Relaxed surfaces of Mn5Ga2Si (Cmcm)

Miller indices refer to the conventional cell with roughly a = 12.4 Å, b = 7.2 Å, c = 5.0 Å. A slab's termination, or an adsorbate's site, needn't be the most stable one. Unless it was free, the lattice is the bulk crystal's, which may come from another functional.

A (001) slab (24 Ga, 60 Mn and 12 Si atoms), relaxed in r2SCAN with the first 32 atoms held:
96
Lattice="7.253 0 0 -0.0728 12.4264 0 0 0 27.9986" pbc="T T F"
Mn 3.537 2.122 12.133
Mn 0.053 4.091 12.128
Mn 7.128 8.335 12.133
Mn 3.643 10.304 12.128
Mn 1.691 0.048 13.377
Ga 4.339 0.025 13.377
Mn 6.43 1.458 13.377
Si 1.454 2.464 13.377
Ga 5.092 3.755 13.377
Mn 2.707 4.717 13.377
Ga 0.676 6.238 13.377
Mn 5.281 6.261 13.377
Mn 2.767 7.671 13.377
Si 5.044 8.677 13.377
Ga 1.43 9.968 13.377
Mn 6.297 10.931 13.377
Mn 3.537 2.122 14.621
Mn 0.053 4.091 14.627
Mn 7.128 8.335 14.621
Mn 3.643 10.304 14.627
Mn 0.883 1.496 15.871
Ga 5.751 2.458 15.871
Si 2.136 3.749 15.871
Mn 4.413 4.755 15.871
Mn 1.899 6.166 15.871
Ga 6.504 6.188 15.871
Mn 4.473 7.709 15.871
Ga 2.088 8.671 15.871
Si 5.726 9.962 15.871
Mn 0.751 10.968 15.871
Ga 2.841 12.402 15.871
Mn 5.489 12.379 15.871
Mn 0.091 3.956 6.947
Mn 3.681 10.169 6.947
Mn 3.492 2.198 6.951
Mn 7.082 8.412 6.951
Ga 4.387 0.002 8.056
Ga 0.724 6.215 8.056
Ga 5.084 3.773 8.232
Ga 1.421 9.986 8.232
Si 1.448 2.443 8.421
Si 5.038 8.657 8.421
Mn 1.775 0.036 8.538
Mn 6.389 1.501 8.478
Mn 2.669 4.646 8.495
Mn 5.365 6.249 8.538
Mn 2.726 7.714 8.478
Mn 6.259 10.859 8.495
Mn 3.614 2.041 9.578
Mn 0.047 4.16 9.582
Mn -0.049 8.254 9.578
Mn 3.637 10.373 9.582
Mn 0.897 1.499 10.919
Ga 5.762 2.462 10.896
Si 2.139 3.73 10.89
Mn 4.419 4.738 10.867
Mn 1.872 6.154 10.853
Ga 6.503 6.186 10.938
Mn 4.487 7.712 10.919
Ga 2.099 8.675 10.896
Si 5.73 9.943 10.89
Mn 0.756 10.951 10.867
Ga 2.84 12.399 10.938
Mn 5.463 12.367 10.853
Mn 3.527 2.119 17.134
Mn 0.056 4.082 17.133
Mn 7.117 8.332 17.134
Mn 3.646 10.295 17.133
Mn 1.683 0.059 18.323
Mn 6.421 1.469 18.336
Mn 2.693 4.711 18.293
Mn 5.273 6.272 18.323
Mn 2.758 7.682 18.336
Mn 6.283 10.925 18.293
Ga 4.309 0.021 18.352
Si 1.462 2.494 18.42
Ga 5.083 3.748 18.368
Ga 0.646 6.235 18.352
Si 5.052 8.708 18.42
Ga 1.421 9.961 18.368
Mn 3.561 2.079 19.761
Mn -0.022 4.134 19.789
Mn 7.151 8.293 19.761
Mn 3.568 10.347 19.789
Mn 1.876 6.175 20.648
Mn 5.466 12.388 20.648
Mn 0.877 1.504 20.701
Si 2.143 3.77 20.743
Mn 4.422 4.749 20.716
Mn 4.467 7.717 20.701
Si 5.733 9.983 20.743
Mn 0.759 10.962 20.716
Ga 5.742 2.443 20.927
Ga 2.079 8.656 20.927
Ga 6.506 6.211 20.969
Ga 2.843 12.424 20.969

A (001) slab (24 Ga, 60 Mn and 12 Si atoms, net moment 0.3 μB), relaxed in r2SCAN:
96
Lattice="7.253 0 0 -0.0728 12.4264 0 0 0 29.2485" pbc="T T F"
Mn 3.525 2.173 6.979
Mn 0.122 3.997 6.965
Ga 4.276 12.406 8.122
Ga 5.084 3.8 8.203
Ga 0.739 6.228 8.152
Ga 1.444 9.966 8.328
Si 1.438 2.424 8.399
Mn 6.353 1.503 8.452
Mn 2.66 4.642 8.513
Si 5.065 8.677 8.518
Mn 6.326 10.933 8.538
Mn 1.758 0.023 8.569
Mn 5.36 6.266 8.568
Mn 2.795 7.675 8.561
Mn -0.021 8.232 9.448
Mn 3.638 10.39 9.463
Mn 3.587 2.097 9.607
Mn 0.018 4.119 9.604
Si 5.735 9.926 10.802
Mn 0.889 1.492 10.932
Ga 5.75 2.452 10.92
Si 2.124 3.743 10.918
Mn 4.421 4.742 10.88
Mn 1.888 6.162 10.892
Ga 6.517 6.187 10.939
Ga 2.108 8.688 10.885
Mn 0.761 10.962 10.895
Ga 2.85 12.408 10.93
Mn 5.461 12.362 10.876
Mn 4.497 7.717 10.957
Mn 0.047 4.086 12.15
Mn 7.124 8.351 12.106
Mn 3.674 10.31 12.104
Mn 3.516 2.135 12.157
Mn 1.688 0.049 13.387
Ga 4.336 0.034 13.39
Mn 6.425 1.459 13.406
Si 1.446 2.464 13.395
Ga 5.084 3.751 13.381
Mn 2.701 4.72 13.389
Ga 0.669 6.241 13.387
Mn 5.277 6.259 13.391
Mn 2.767 7.673 13.389
Si 5.051 8.672 13.397
Ga 1.439 9.966 13.357
Mn 6.299 10.931 13.372
Mn 3.529 2.133 14.626
Mn 0.042 4.08 14.633
Mn 7.138 8.346 14.615
Mn 3.651 10.294 14.622
Mn 0.755 10.967 15.842
Mn 0.881 1.495 15.876
Ga 5.741 2.46 15.891
Si 2.129 3.754 15.851
Mn 4.413 4.753 15.859
Mn 1.903 6.167 15.857
Ga 6.511 6.186 15.861
Mn 4.479 7.707 15.859
Ga 2.096 8.675 15.867
Si 5.734 9.963 15.854
Ga 2.844 12.393 15.859
Mn 5.492 12.377 15.862
Mn 3.506 2.116 17.144
Mn 0.056 4.075 17.142
Mn 7.134 8.341 17.099
Mn 3.664 10.292 17.091
Ga 4.33 0.019 18.318
Mn 2.683 4.709 18.292
Ga 0.663 6.239 18.309
Si 5.056 8.683 18.33
Ga 1.431 9.974 18.328
Mn 6.292 10.934 18.317
Mn 1.719 0.064 18.372
Mn 6.419 1.465 18.354
Si 1.445 2.5 18.447
Ga 5.073 3.738 18.363
Mn 5.292 6.265 18.356
Mn 2.759 7.685 18.368
Mn 7.162 8.307 19.644
Mn 3.593 10.329 19.642
Mn 3.542 2.036 19.786
Mn 7.201 4.194 19.8
Mn 0.854 1.493 20.71
Si 2.115 3.75 20.73
Mn 4.385 4.751 20.687
Mn 1.82 6.16 20.681
Mn 4.52 7.785 20.735
Mn 5.422 12.404 20.68
Si 5.742 10.003 20.85
Mn 0.827 10.923 20.797
Ga 5.736 2.46 20.92
Ga 2.096 8.627 21.045
Ga 2.904 0.02 21.126
Ga 6.441 6.199 21.096
Mn 7.058 8.43 22.284
Mn 3.655 10.254 22.27

A (100) slab (16 Ga, 40 Mn and 8 Si atoms), relaxed in r2SCAN:
64
Lattice="4.9875 0 0 0 14.3516 0 0 0 25.6312" pbc="T T F"
Ga 1.247 2.136 7.099
Ga 3.741 4.941 7.097
Ga 1.247 9.312 7.099
Ga 3.741 12.117 7.097
Mn 2.505 7.125 7.606
Mn 4.976 7.125 7.606
Mn 2.505 14.301 7.606
Mn 4.976 14.301 7.606
Mn 3.741 2.634 8.129
Mn 3.741 9.81 8.129
Mn 1.247 4.408 8.226
Mn 1.247 11.583 8.226
Si 1.247 6.413 9.635
Si 1.247 13.589 9.635
Si 3.741 0.676 9.678
Mn 1.247 1.821 9.694
Mn 3.741 5.256 9.663
Si 3.741 7.852 9.678
Mn 1.247 8.997 9.694
Mn 3.741 12.432 9.663
Mn 3.741 2.66 11.09
Mn 1.247 4.401 11.119
Mn 3.741 9.836 11.09
Mn 1.247 11.577 11.119
Mn 2.498 7.114 11.659
Mn 4.984 7.114 11.659
Mn 2.498 14.29 11.659
Mn 4.984 14.29 11.659
Ga 1.247 2.11 12.22
Ga 3.741 4.915 12.21
Ga 1.247 9.286 12.22
Ga 3.741 12.09 12.21
Ga 3.741 1.355 13.411
Ga 1.247 5.727 13.421
Ga 3.741 8.531 13.411
Ga 1.247 12.903 13.421
Mn 0.004 3.527 13.972
Mn 2.49 3.527 13.972
Mn 0.004 10.703 13.972
Mn 2.49 10.703 13.972
Mn 1.247 0.805 14.541
Mn 3.741 6.241 14.512
Mn 1.247 7.981 14.541
Mn 3.741 13.416 14.512
Mn 3.741 1.645 15.937
Mn 3.741 8.821 15.937
Si 1.247 2.789 15.953
Si 3.741 4.228 15.996
Mn 1.247 5.385 15.968
Si 1.247 9.965 15.953
Si 3.741 11.404 15.996
Mn 1.247 12.561 15.968
Mn 3.741 6.234 17.406
Mn 3.741 13.41 17.406
Mn 1.247 0.832 17.502
Mn 1.247 8.008 17.502
Mn 0.012 3.516 18.025
Mn 2.482 3.516 18.025
Mn 0.012 10.692 18.025
Mn 2.482 10.692 18.025
Ga 3.741 1.33 18.532
Ga 1.247 5.7 18.534
Ga 3.741 8.506 18.532
Ga 1.247 12.876 18.534

A (110) slab (8 Ga, 20 Mn and 4 Si atoms, net moment 3.6 μB), relaxed in r2SCAN with the first 12 atoms held:
32
Lattice="4.9875 0 0 0 7.253 0 0 0 25.2959" pbc="T T F"
Ga 3.741 1.43 10.943
Si 1.247 5.726 10.937
Mn 0.003 3.643 11.279
Mn 2.491 3.643 11.279
Mn 1.247 0.751 11.943
Mn 3.741 6.297 11.905
Mn 3.741 1.618 13.448
Ga 1.247 2.841 13.376
Ga 3.741 4.266 13.426
Mn 1.247 5.489 13.353
Mn 1.247 0.81 14.897
Mn 3.741 6.357 14.859
Ga 1.247 6.469 7.026
Ga 3.741 0.725 7.071
Mn 1.247 1.928 7.173
Mn 3.741 5.314 7.279
Mn 3.741 2.73 8.667
Mn 1.247 4.54 8.71
Mn 2.499 7.121 9.278
Mn 4.982 7.121 9.278
Ga 1.247 2.106 9.65
Si 3.741 5.03 9.663
Mn 2.498 3.466 15.549
Mn 4.983 3.466 15.549
Si 3.741 1.347 15.826
Ga 1.247 5.716 15.825
Si 1.247 2.079 17.322
Ga 3.741 4.997 17.356
Mn 2.498 7.223 17.548
Mn 4.983 7.223 17.548
Mn 3.741 2.524 17.993
Mn 1.247 4.437 18.032

A (201) slab (24 Ga, 60 Mn and 12 Si atoms), relaxed in r2SCAN:
96
Lattice="8.8023 0 0 -2.886 13.0754 0 0 0 25.8354" pbc="T T F"
Mn 0.984 2.688 7.454
Mn 3.942 9.226 7.454
Ga 5.038 0.353 7.748
Mn 7.678 0.46 7.676
Ga -0.806 6.891 7.748
Mn 1.834 6.997 7.676
Si 1.286 0.316 7.941
Si 4.244 6.854 7.941
Mn 6.13 5.237 8.075
Mn 0.286 11.774 8.075
Mn 3.059 4.6 8.218
Mn 6.018 11.137 8.218
Ga 7.395 3.03 8.302
Ga 1.551 9.568 8.302
Mn 3.048 1.645 9.063
Mn 0.313 4.807 9.11
Mn 6.007 8.183 9.063
Mn 3.272 11.344 9.11
Ga 4.889 3.359 9.478
Ga -0.955 9.896 9.478
Mn 6.263 1.218 9.712
Mn 0.419 7.755 9.712
Mn 0.23 1.943 10.027
Mn 3.188 8.481 10.027
Si 2.183 6.121 10.104
Si 5.141 12.659 10.104
Mn 4.623 5.844 10.202
Mn -1.221 12.382 10.202
Ga 7.186 6.205 10.339
Ga 1.342 12.743 10.339
Mn 2.414 3.849 10.93
Mn 5.372 10.387 10.93
Mn 7.031 3.773 11.034
Mn 1.187 10.311 11.034
Ga 2.229 1.437 11.587
Mn 4.78 1.852 11.608
Ga 5.187 7.974 11.587
Mn -1.065 8.39 11.608
Si 7.197 1.535 11.981
Mn 0.334 5.72 11.969
Si 1.353 8.072 11.981
Mn 3.292 12.258 11.969
Mn 3.231 6.45 12.243
Mn -2.613 12.987 12.243
Ga 4.63 4.311 12.272
Ga -1.214 10.848 12.272
Mn 0.272 2.911 12.881
Mn 3.23 9.449 12.881
Mn 6.353 6.04 12.954
Mn 0.509 12.578 12.954
Mn 3.394 2.501 13.592
Ga 1.995 4.64 13.563
Mn 6.352 9.039 13.592
Ga 4.953 11.178 13.563
Si 5.272 0.879 13.854
Mn 6.291 3.231 13.866
Si -0.572 7.416 13.854
Mn 0.447 9.769 13.866
Mn 7.69 0.561 14.227
Ga 1.438 0.976 14.248
Mn 1.845 7.099 14.227
Ga 4.396 7.514 14.248
Mn -0.406 5.178 14.802
Mn 2.552 11.715 14.802
Mn 4.211 5.101 14.905
Mn -1.633 11.639 14.905
Ga -0.561 2.746 15.497
Ga 2.397 9.284 15.497
Mn 2.002 3.107 15.633
Mn 4.96 9.644 15.633
Si 4.442 2.83 15.731
Si -1.402 9.367 15.731
Mn 3.437 0.47 15.808
Mn 6.396 7.008 15.808
Mn 6.206 1.195 16.123
Mn 0.362 7.733 16.123
Ga 1.736 5.592 16.357
Ga 4.694 12.13 16.357
Mn 6.312 4.144 16.725
Mn 0.468 10.682 16.725
Mn 0.619 0.768 16.772
Mn 3.577 7.306 16.772
Ga -0.77 5.921 17.533
Ga 2.188 12.458 17.533
Mn 3.566 4.351 17.617
Mn -2.279 10.889 17.617
Mn 0.495 3.714 17.761
Mn 3.453 10.252 17.761
Si 2.381 2.097 17.895
Si 5.339 8.635 17.895
Ga 7.431 2.06 18.088
Ga 1.587 8.598 18.088
Mn 4.791 1.954 18.16
Mn -1.053 8.491 18.16
Mn 5.641 6.263 18.381
Mn -0.203 12.801 18.381
